Relaxed structures: P63/mmc Ti(10-11) on P4mm PbTiO3(100)

3 cells of Ti(10-11) on 3 of PbTiO3(100), with [11-2-3] along [011]; the film is strained by +3.6% and +0.3% in the plane and −2.2% along its normal. The learned potential PET-MAD placed the film on the substrate, for up to three pairs of terminations. DFT then relaxed up to 6 Å on each side of the interface, with the rest of the substrate held and the rest of the film rigid, and the same atoms of each slab alone.

The strained slab of P63/mmc Ti(10-11) alone (Ti36), relaxed in r2SCAN+rVV10:
36
Lattice="3.8953 4.1329 0 -7.7907 4.1329 0 0 0 24" pbc="T T F"
Ti 0.6 3.704 6.454
Ti -1.997 5.081 6.454
Ti -4.593 6.459 6.454
Ti -0.843 1.04 6.851
Ti -3.44 2.418 6.851
Ti -6.037 3.795 6.851
Ti 1.313 1.917 8.518
Ti -1.284 3.295 8.518
Ti -3.881 4.673 8.518
Ti 1.195 4.81 8.912
Ti -1.402 6.188 8.912
Ti -3.998 7.566 8.912
Ti -0.618 1.436 10.719
Ti -3.215 2.814 10.719
Ti -5.812 4.192 10.719
Ti 1.871 2.965 11.101
Ti -0.726 4.342 11.101
Ti -3.323 5.72 11.101
Ti 1.379 5.146 12.897
Ti -1.218 6.524 12.897
Ti -3.815 7.902 12.897
Ti -0.028 2.535 13.281
Ti -2.625 3.913 13.281
Ti -5.222 5.291 13.281
Ti 2.064 3.323 15.063
Ti -0.533 4.701 15.063
Ti -3.13 6.079 15.063
Ti -1.949 2.055 15.489
Ti -4.546 3.433 15.489
Ti -7.143 4.81 15.489
Ti 0.177 2.92 17.087
Ti -2.42 4.297 17.087
Ti -5.017 5.675 17.087
Ti 2.682 4.445 17.477
Ti 0.085 5.822 17.477
Ti -2.511 7.2 17.477

The interface (O45Pb15Ti51), relaxed in r2SCAN+rVV10:
111
Lattice="3.8953 4.1329 0 -7.7907 4.1329 0 0 0 44.8" pbc="T T F"
O -3.892 2.51 6.995
O 0.003 2.51 6.995
O -3.892 6.643 6.995
O -5.842 4.601 7.105
O -1.947 4.601 7.105
O 1.948 4.601 7.105
Ti -1.95 2.236 7.184
Ti 1.946 2.236 7.184
Ti -1.95 6.369 7.184
Pb 0 0.076 8.848
Pb -3.896 4.209 8.848
Pb 0 4.209 8.848
O -1.948 2.512 8.993
O 1.948 2.512 8.993
O -1.948 6.645 8.993
Ti -1.954 2.227 10.979
Ti 1.941 2.227 10.979
O -3.894 2.549 10.956
O 0.001 2.549 10.956
O -5.844 4.594 10.959
O -1.949 4.594 10.959
O 1.946 4.594 10.959
Ti -1.954 6.36 10.979
O -3.894 6.682 10.956
Pb 0 0.016 12.892
O -1.948 2.542 12.892
O 1.948 2.542 12.892
Pb -3.895 4.149 12.892
Pb 0 4.149 12.892
O -1.948 6.676 12.892
Ti -1.948 2.231 14.84
Ti 1.948 2.231 14.84
O -3.895 2.542 14.84
O 0 2.542 14.84
O -5.843 4.576 14.84
O -1.948 4.576 14.84
O 1.948 4.576 14.84
Ti -1.948 6.364 14.84
O -3.895 6.676 14.84
Pb 0 0.016 16.788
O -1.948 2.542 16.788
O 1.948 2.542 16.788
Pb -3.895 4.149 16.788
Pb 0 4.149 16.788
O -1.948 6.676 16.788
Ti -1.948 2.231 18.735
Ti 1.948 2.231 18.735
O -3.895 2.542 18.735
O 0 2.542 18.735
O -5.843 4.576 18.735
O -1.948 4.576 18.735
O 1.948 4.576 18.735
Ti -1.948 6.364 18.735
O -3.895 6.676 18.735
O 1.993 2.535 20.678
O -1.992 2.561 20.67
Pb 3.857 4.139 20.695
Pb -3.88 4.165 20.659
Pb 0.014 4.172 20.666
O -1.948 6.654 20.702
O 0.008 2.526 22.447
Ti 1.866 2.154 22.615
Ti -1.867 2.252 22.605
O -5.898 4.508 22.616
O -1.938 4.618 22.616
O 2.028 4.604 22.624
Ti -1.952 6.397 22.619
O -3.872 2.631 22.689
O -3.927 6.593 22.751
Pb -3.856 4.207 24.444
O 1.652 2.284 24.566
O -1.782 2.614 24.567
Pb 0.101 4.517 24.635
O -1.868 6.644 24.671
Pb -4.047 8.054 24.69
Ti 1.394 2.179 26.398
Ti -1.615 2.685 26.416
Ti -1.749 6.62 26.567
Ti -3.841 4.74 27.244
Ti 3.264 3.965 27.435
Ti 0.515 4.786 27.443
Ti -6.154 4.343 28.897
Ti -1.192 1.774 29.034
Ti -3.866 2.945 29.058
Ti -1.515 4.724 29.205
Ti 1.322 3.113 29.278
Ti -3.853 6.05 29.465
Ti 3.406 4.076 31.108
Ti 0.77 5.35 31.094
Ti -1.781 6.784 31.212
Ti -0.617 2.802 31.527
Ti -3.213 4.18 31.527
Ti -5.81 5.557 31.527
Ti 1.489 3.606 33.323
Ti -1.108 4.984 33.323
Ti -3.705 6.362 33.323
Ti 0.081 0.995 33.707
Ti -2.516 2.373 33.707
Ti -5.113 3.75 33.707
Ti -0.424 3.161 35.489
Ti -3.021 4.538 35.489
Ti -5.618 5.916 35.489
Ti 2.056 4.648 35.915
Ti -0.541 6.025 35.915
Ti -3.138 7.403 35.915
Ti 0.286 1.379 37.513
Ti -2.311 2.757 37.513
Ti -4.908 4.135 37.513
Ti 0.195 4.282 37.903
Ti -2.402 5.66 37.903
Ti -4.999 7.037 37.903
